Relaxed crystal structures

Ti6O11(OH)2 (C2/m), relaxed in r2SCAN+rVV10:
{"group": "C2/m", "cell": {"a": 14.625, "b": 3.724, "c": 9.284, "beta": 96.99}, "sites": [["Ti", "4i", 0.1142, 0, 0.0937], ["Ti", "4i", 0.1648, 0, 0.4477], ["Ti", "4i", 0.2282, 0, 0.7709], ["O", "2a", 0, 0, 0], ["O", "4i", 0.0619, 0, 0.303], ["O", "4i", 0.1235, 0, 0.6194], ["O", "4i", 0.1712, 0, 0.9254], ["O", "4i", 0.2371, 0, 0.2518], ["O", "4i", 0.2974, 0, 0.5648], ["O", "4i", 0.3577, 0, 0.8724], ["H", "4i", 0.0033, 0, 0.6826]]}

TiO(OH)2 (Cm), relaxed in r2SCAN+rVV10:
{"group": "Cm", "cell": {"a": 5.228, "b": 9.198, "c": 5.046, "beta": 109.17}, "sites": [["Ti", "4b", 0.983, 0.3252, 0.97], ["O", "2a", 0.4506, 0, 0.19], ["O", "4b", 0.877, 0.197, 0.2176], ["O", "2a", 0.569, 0, 0.7568], ["O", "4b", 0.1233, 0.1957, 0.7604], ["H", "2a", 0.4479, 0, 0.3831], ["H", "4b", 0.9715, 0.1875, 0.4228], ["H", "2a", 0.756, 0, 0.7609]]}

LaTiO3(OH) (Aem2), relaxed in r2SCAN+rVV10:
{"group": "Aem2", "cell": {"a": 12.348, "b": 5.253, "c": 5.212}, "sites": [["La", "4c", 0.1179, 0.25, 0.5], ["Ti", "4c", 0.2986, 0.25, 0.0021], ["O", "4c", 0.0764, 0.25, -0.0004], ["O", "8d", 0.2565, 0.0001, 0.2496], ["O", "4c", 0.4445, 0.25, -0.0005], ["H", "4c", 0.487, 0.25, 0.1581]]}

TiO(OH)2·H2O (Cm), relaxed in r2SCAN+rVV10:
{"group": "Cm", "cell": {"a": 5.214, "b": 9.178, "c": 7.494, "beta": 102.31}, "sites": [["Ti", "4b", 0.987, 0.3257, 0.981], ["O", "2a", 0.4232, 0, 0.132], ["O", "4b", 0.8527, 0.1925, 0.1424], ["O", "2a", 0.5893, 0, 0.8482], ["O", "4b", 0.1482, 0.1943, 0.8489], ["O", "4b", 0.1303, 0.1842, 0.4843], ["H", "2a", 0.2781, 0, 0.1932], ["H", "4b", 0.9367, 0.1722, 0.27], ["H", "2a", 0.7544, 0, 0.8092], ["H", "4b", 0.1367, 0.1668, 0.6143], ["H", "4b", 0.3071, 0.2147, 0.4785]]}

CoTiO2(OH)3 (Cm), relaxed in r2SCAN+rVV10:
{"group": "Cm", "cell": {"a": 4.962, "b": 14.968, "c": 4.895, "beta": 109.37}, "sites": [["Ti", "4b", 0.988, 0.3971, 0.983], ["Co", "4b", 0.0041, 0.2038, 0.0172], ["O", "2a", 0.4518, 0, 0.2201], ["O", "2a", 0.5989, 0, 0.7706], ["O", "4b", 0.4041, 0.2025, 0.2365], ["O", "4b", 0.6125, 0.2027, 0.7976], ["O", "4b", 0.8972, 0.1158, 0.2315], ["O", "4b", 0.1141, 0.1166, 0.7968], ["H", "2a", 0.501, 0, 0.4335], ["H", "4b", 0.4837, 0.2072, 0.4564], ["H", "4b", 0.9828, 0.119, 0.4459], ["H", "2a", 0.8071, 0, 0.8176]]}

CrTiO2(OH)3 (Cm), relaxed in r2SCAN+rVV10:
{"group": "Cm", "cell": {"a": 5.115, "b": 15.155, "c": 4.853, "beta": 106.98}, "sites": [["Ti", "4b", 0.988, 0.3986, 0.983], ["Cr", "4b", 0.0012, 0.2004, 0.0102], ["O", "2a", 0.4383, 0, 0.2215], ["O", "2a", 0.6129, 0, 0.7743], ["O", "4b", 0.3978, 0.1992, 0.2375], ["O", "4b", 0.6135, 0.1983, 0.7931], ["O", "4b", 0.8775, 0.1133, 0.2342], ["O", "4b", 0.1343, 0.1121, 0.7929], ["H", "2a", 0.5154, 0, 0.434], ["H", "4b", 0.4793, 0.2007, 0.4547], ["H", "4b", 0.9726, 0.1085, 0.4425], ["H", "2a", 0.8127, 0, 0.8259]]}

CoTiO2(OH)3 (P1), no spin, relaxed in r2SCAN+rVV10:
{"group": "P1", "cell": {"a": 4.997, "b": 7.839, "c": 5.01, "alpha": 84.87, "beta": 113.06, "gamma": 108.8}, "sites": [["Ti", "1a", 0.3866, 0.7972, 0.983], ["Ti", "1a", 0.6161, 0.1888, 1.009], ["Co", "1a", 0.2055, 0.4035, 0.0362], ["Co", "1a", 0.7999, 0.5907, 0.0371], ["O", "1a", 0.4803, 0.0071, 0.2507], ["O", "1a", 0.5287, -0.0036, 0.7775], ["O", "1a", 0.6163, 0.4037, 0.2499], ["O", "1a", 0.2172, 0.5961, 0.2516], ["O", "1a", 0.7898, 0.395, 0.8202], ["O", "1a", 0.389, 0.5819, 0.8159], ["O", "1a", 0.0375, 0.2268, 0.2528], ["O", "1a", 0.7989, 0.7758, 0.2479], ["O", "1a", 0.1881, 0.2154, 0.8071], ["O", "1a", -0.0197, 0.7567, 0.819], ["H", "1a", 0.4771, 0.0008, 0.4485], ["H", "1a", 0.6915, 0.4134, 0.4675], ["H", "1a", 0.2862, 0.5845, 0.4687], ["H", "1a", 0.1153, 0.2354, 0.4691], ["H", "1a", 0.8567, 0.7598, 0.4596], ["H", "1a", 0.0386, 0.1024, 0.8217]]}

CoTiO2(OH)3 (P1), relaxed in r2SCAN+rVV10:
{"group": "P1", "cell": {"a": 4.997, "b": 7.839, "c": 5.01, "alpha": 84.87, "beta": 113.05, "gamma": 108.8}, "sites": [["Ti", "1a", 0.3866, 0.7972, 0.983], ["Ti", "1a", 0.6161, 0.1888, 0.0091], ["Co", "1a", 0.2055, 0.4035, 0.0362], ["Co", "1a", 0.7999, 0.5907, 0.0371], ["O", "1a", 0.4803, 0.0071, 0.2507], ["O", "1a", 0.5287, 0.9964, 0.7775], ["O", "1a", 0.6163, 0.4037, 0.2499], ["O", "1a", 0.2172, 0.5961, 0.2516], ["O", "1a", 0.7898, 0.395, 0.8202], ["O", "1a", 0.389, 0.5819, 0.8159], ["O", "1a", 0.0375, 0.2268, 0.2528], ["O", "1a", 0.7989, 0.7758, 0.2479], ["O", "1a", 0.1881, 0.2154, 0.8071], ["O", "1a", 0.9803, 0.7567, 0.819], ["H", "1a", 0.4772, 0.0008, 0.4485], ["H", "1a", 0.6915, 0.4134, 0.4675], ["H", "1a", 0.2862, 0.5845, 0.4687], ["H", "1a", 0.1153, 0.2354, 0.4691], ["H", "1a", 0.8567, 0.7598, 0.4596], ["H", "1a", 0.0386, 0.1024, 0.8217]]}

CoTiO2(OH)3 (P1), relaxed in r2SCAN+rVV10:
{"group": "P1", "cell": {"a": 5.052, "b": 7.652, "c": 5.673, "alpha": 54.71, "beta": 103.11, "gamma": 108.82}, "sites": [["Ti", "1a", 0.61, 0.22, 0], ["Ti", "1a", 0.3999, 0.7894, 0.0253], ["Co", "1a", 0.2024, 0.4145, 0.0062], ["Co", "1a", 0.7949, 0.5989, 0.0142], ["O", "1a", 0.407, 0.9069, 0.2544], ["O", "1a", 0.5982, 0.1047, 0.7629], ["O", "1a", 0.9503, 0.1403, 0.2213], ["O", "1a", 0.04, 0.8841, 0.7956], ["O", "1a", 0.7231, 0.6832, 0.2425], ["O", "1a", 0.2718, 0.3218, 0.7853], ["O", "1a", 0.5334, 0.3202, 0.2162], ["O", "1a", 0.4614, 0.6943, 0.799], ["O", "1a", 0.1299, 0.5146, 0.2228], ["O", "1a", 0.8688, 0.5042, 0.7918], ["H", "1a", 0.4314, 0.8196, 0.4739], ["H", "1a", 0.5658, 0.1923, 0.5442], ["H", "1a", 0.8022, 0.6256, 0.4458], ["H", "1a", 0.2059, 0.3921, 0.5789], ["H", "1a", -0.0046, 0.0386, 0.4285], ["H", "1a", 0.9986, 0.9833, 0.8303]]}

CoTiO2(OH)3 (P1), relaxed in r2SCAN+rVV10:
{"group": "P1", "cell": {"a": 5.018, "b": 7.534, "c": 5.82, "alpha": 54.41, "beta": 106.96, "gamma": 108.89}, "sites": [["Co", "1a", 0.597, 0.195, 0], ["Co", "1a", 0.3963, 0.7964, 0.008], ["Ti", "1a", 0.1855, 0.388, -0.0122], ["Ti", "1a", 0.7908, 0.5924, 0.0228], ["O", "1a", 0.3687, 0.9148, 0.2052], ["O", "1a", 0.6315, 0.0772, 0.8021], ["O", "1a", 0.9462, 0.1142, 0.2255], ["O", "1a", 0.0468, 0.8918, 0.7798], ["O", "1a", 0.7265, 0.6797, 0.2434], ["O", "1a", 0.2592, 0.3034, 0.7609], ["O", "1a", 0.5508, 0.301, 0.214], ["O", "1a", 0.4351, 0.6869, 0.7935], ["O", "1a", 0.1584, 0.5102, 0.2118], ["O", "1a", 0.8315, 0.4875, 0.7867], ["H", "1a", 0.4221, 0.834, 0.413], ["H", "1a", 0.5629, 0.1568, 0.5973], ["H", "1a", 0.7599, 0.6163, 0.4538], ["H", "1a", 0.2433, 0.3866, 0.5479], ["H", "1a", 0.9687, 0.018, 0.4377], ["H", "1a", 0.0235, 1.0006, 0.8105]]}
